Relaxed surfaces of SiMg2O4 (Imma)

Miller indices refer to the conventional cell with roughly a = 5.8 Å, b = 5.6 Å, c = 8.1 Å. A slab's termination, or an adsorbate's site, needn't be the most stable one. Unless it was free, the lattice is the bulk crystal's, which may come from another functional.

A (110) slab (24 Mg, 48 O and 12 Si atoms), relaxed in r2SCAN:
84
Lattice="8.0685 0 0 0 8.2624 0 0 0 26.4195" pbc="T T F"
Mg 5.847 2.497 7.831
O 4.29 6.745 7.824
O 4.103 1.646 7.877
O 7.947 2.592 7.917
Mg 2.149 1.961 8.029
O 8 5.531 7.964
O 2.079 3.94 8.093
Mg 6.17 6.242 8.086
O 2.352 0.012 8.389
Si 4.255 0.025 8.371
O 6.025 0.178 8.352
Si 0.487 4.086 8.409
O 5.514 4.309 8.412
Mg 3.285 5.342 8.82
Mg 7.408 1.183 9.337
O 4.059 0.07 10.118
O 2.134 1.74 10.069
O 6.058 2.51 10.053
O 0.237 4.112 10.054
Si 5.796 4.252 10.103
O 6.244 5.888 10.133
Mg 0.198 6.14 10.113
Si 2.171 8.215 10.102
Mg 4.051 2.127 10.218
O 2.222 6.478 10.164
O 0.356 8.175 10.327
O 4.109 4.199 10.471
Mg 5.217 7.117 11.219
Mg 1.292 2.994 11.257
O 6.002 4.145 12.014
O 2.078 0.001 12.052
O 0.133 1.74 12.138
Mg 6.227 2.11 12.128
O 0.255 6.502 12.136
O 4.216 2.398 12.179
Mg 2.231 6.2 12.186
Si 0.245 8.252 12.164
O 6.396 0.011 12.298
Si 4.175 4.16 12.293
O 4.191 5.913 12.327
O 2.337 4.162 12.453
Mg 7.254 5.257 13.146
Mg 3.254 1.126 13.273
O 0.103 0.031 13.966
Si 6.334 0.029 14.126
O 6.318 1.782 14.093
O 4.112 4.142 14.122
Mg 0.208 2.069 14.234
O 6.293 6.529 14.24
O 2.185 2.371 14.284
Si 2.195 4.12 14.255
O 2.307 5.871 14.281
Mg 4.282 6.241 14.291
O 4.506 0.014 14.406
O 0.362 4.132 14.368
Mg 5.292 2.985 15.2
Mg 1.148 7.125 15.162
O 6.4 0.068 15.949
O 2.084 4.044 16.092
Mg 6.458 6.259 16.202
Si 4.712 0.121 16.316
O 4.265 1.757 16.286
Mg 2.242 2.009 16.307
O 0.218 2.347 16.255
Si 0.269 4.083 16.317
O 6.449 4.202 16.301
O 0.306 5.871 16.35
O 4.451 6.642 16.366
O 2.203 8.243 16.365
Mg 3.101 5.314 17.082
Mg 7.224 1.211 17.599
O 4.994 0.178 18.007
O 0.088 4.143 18.031
Si 6.253 4.156 18.049
Si 1.953 8.218 18.01
O 4.483 4.309 18.068
Mg 4.339 2.111 18.334
O 0.361 8.071 18.326
Mg 0.291 6.092 18.39
O 2.508 1.4 18.456
O 6.406 5.777 18.542
O 2.561 6.723 18.503
O 6.219 2.614 18.596
Mg 4.662 6.628 18.589
